Relaxed structures: Tl(0001) on ZrC(001) (rock salt structure)

The metal film is strained to fit the substrate, and the learned potential PET-MAD placed it. DFT then relaxed the substrate's upper half and the film's two nearest planes, with the rest of the film rigid.

The strained film alone (48 Tl atoms), relaxed in r2SCAN+rVV10:
48
Lattice="3.3255 9.9766 0 -9.9766 6.651 0 0 0 29.5538" pbc="T T F"
Tl 0.447 8.853 15.65
Tl -8.345 9.74 15.639
Tl -1.736 2.242 15.74
Tl -3.918 4.735 15.744
Tl -1.729 11.397 15.735
Tl -3.935 13.876 15.7
Tl -0.613 5.575 15.773
Tl -9.471 6.411 15.791
Tl -6.124 7.218 15.763
Tl -2.85 8.09 15.762
Tl -5.021 10.553 15.756
Tl -7.252 13.048 15.763
Tl 0.271 1.759 18.5
Tl -1.952 4.227 18.521
Tl 1.381 5.061 18.528
Tl -7.494 5.886 18.509
Tl -4.159 6.723 18.522
Tl -0.835 7.568 18.502
Tl 2.472 8.388 18.506
Tl -6.402 9.216 18.506
Tl -3.066 10.052 18.517
Tl 0.276 10.86 18.477
Tl -5.277 12.556 18.494
Tl -1.95 13.368 18.505
Tl -1.783 2.192 21.197
Tl -4 4.686 21.197
Tl -0.674 5.518 21.197
Tl -6.217 7.18 21.197
Tl -2.891 8.012 21.197
Tl 0.434 8.843 21.197
Tl -8.434 9.675 21.197
Tl -5.109 10.506 21.197
Tl -1.783 11.337 21.197
Tl -7.326 13 21.197
Tl -4 13.831 21.197
Tl -6.217 16.326 21.197
Tl 0.065 1.638 23.956
Tl -2.152 4.132 23.956
Tl 1.173 4.963 23.956
Tl -7.695 5.795 23.956
Tl -4.369 6.626 23.956
Tl -1.044 7.458 23.956
Tl 2.282 8.289 23.956
Tl -6.587 9.12 23.956
Tl -3.261 9.952 23.956
Tl 0.065 10.783 23.956
Tl -5.478 12.446 23.956
Tl -2.152 13.277 23.956

The substrate's slab alone (44 C and 44 Zr atoms), relaxed in r2SCAN+rVV10:
88
Lattice="3.3255 9.9766 0 -9.9766 6.651 0 0 0 29.5538" pbc="T T F"
C 0 -0.001 5.5
C -3.325 3.325 5.5
C 0 3.324 5.5
C -6.651 6.65 5.5
C -3.325 6.65 5.5
C 0 6.65 5.5
C -6.651 9.976 5.5
C -3.325 9.976 5.5
C 0 9.976 5.5
C -6.651 13.301 5.5
C -3.325 13.301 5.5
Zr -1.663 1.663 5.564
Zr -4.988 4.988 5.564
Zr -1.663 4.988 5.564
Zr 1.663 4.988 5.564
Zr -8.314 8.314 5.564
Zr -4.988 8.314 5.564
Zr -1.663 8.314 5.564
Zr 1.663 8.314 5.564
Zr -4.988 11.639 5.564
Zr -1.663 11.639 5.564
Zr -4.988 14.965 5.564
Zr 0 0 7.835
C -1.663 1.663 7.835
Zr -3.325 3.325 7.835
Zr 0 3.325 7.835
C -4.988 4.988 7.835
C -1.663 4.988 7.835
C 1.663 4.988 7.835
Zr -6.651 6.651 7.835
Zr -3.325 6.651 7.835
Zr 0 6.651 7.835
C -8.314 8.314 7.835
C -4.988 8.314 7.835
C -1.663 8.314 7.835
C 1.663 8.314 7.835
Zr -6.651 9.977 7.835
Zr -3.325 9.977 7.835
Zr 0 9.977 7.835
C -4.988 11.639 7.835
C -1.663 11.639 7.835
Zr -6.651 13.302 7.835
Zr -3.325 13.302 7.835
C -4.988 14.965 7.835
C 0 0 10.192
Zr -1.663 1.663 10.163
C -3.325 3.325 10.192
C 0 3.325 10.192
Zr -4.988 4.988 10.163
Zr -1.663 4.988 10.163
Zr 1.663 4.988 10.163
C -6.651 6.651 10.192
C -3.325 6.651 10.192
C 0 6.651 10.192
Zr -8.314 8.314 10.163
Zr -4.988 8.314 10.163
Zr -1.663 8.314 10.163
Zr 1.663 8.314 10.163
C -6.651 9.977 10.192
C -3.325 9.977 10.192
C 0 9.977 10.192
Zr -4.988 11.639 10.163
Zr -1.663 11.639 10.163
C -6.651 13.302 10.192
C -3.325 13.302 10.192
Zr -4.988 14.965 10.163
Zr 0 0 12.445
Zr -3.326 3.325 12.445
Zr 0 3.325 12.445
Zr -6.651 6.651 12.445
Zr -3.326 6.651 12.445
Zr 0 6.651 12.445
Zr -6.651 9.976 12.445
Zr -3.326 9.976 12.445
Zr 0 9.976 12.445
Zr -6.651 13.302 12.445
Zr -3.326 13.302 12.445
C -1.663 1.663 12.505
C -4.988 4.989 12.505
C -1.663 4.989 12.505
C 1.663 4.989 12.505
C -8.314 8.314 12.505
C -4.988 8.314 12.505
C -1.663 8.314 12.505
C 1.663 8.314 12.505
C -4.988 11.64 12.505
C -1.663 11.64 12.505
C -4.988 14.965 12.505

The strained film alone (48 Tl atoms), relaxed in r2SCAN+rVV10:
48
Lattice="3.3255 9.9766 0 -9.9766 6.651 0 0 0 29.5538" pbc="T T F"
Tl -1.951 2.285 14.84
Tl -4.168 4.779 14.841
Tl -0.843 5.611 14.841
Tl -6.385 7.273 14.841
Tl -3.059 8.105 14.841
Tl 0.266 8.936 14.841
Tl -8.602 9.768 14.841
Tl -5.276 10.599 14.841
Tl -1.951 11.43 14.841
Tl -7.493 13.093 14.841
Tl -4.168 13.925 14.841
Tl -6.385 16.419 14.841
Tl 0.073 1.786 17.62
Tl -2.144 4.279 17.62
Tl 1.181 5.111 17.62
Tl -7.687 5.943 17.62
Tl -4.361 6.774 17.62
Tl -1.036 7.605 17.62
Tl 2.29 8.437 17.62
Tl -6.578 9.268 17.62
Tl -3.253 10.099 17.62
Tl 0.073 10.931 17.62
Tl -5.47 12.593 17.62
Tl -2.144 13.425 17.62
Tl -1.96 2.25 20.303
Tl -4.177 4.744 20.303
Tl -0.852 5.575 20.303
Tl -6.394 7.238 20.303
Tl -3.069 8.069 20.303
Tl 0.257 8.901 20.303
Tl -8.611 9.732 20.303
Tl -5.286 10.564 20.303
Tl -1.96 11.395 20.303
Tl -7.503 13.058 20.303
Tl -4.177 13.889 20.303
Tl -6.394 16.383 20.303
Tl -0.113 1.696 23.062
Tl -2.33 4.19 23.062
Tl 0.996 5.021 23.062
Tl -7.872 5.852 23.062
Tl -4.547 6.684 23.062
Tl -1.221 7.515 23.062
Tl 2.104 8.347 23.062
Tl -6.764 9.178 23.062
Tl -3.438 10.009 23.062
Tl -0.113 10.841 23.062
Tl -5.655 12.504 23.062
Tl -2.33 13.335 23.062
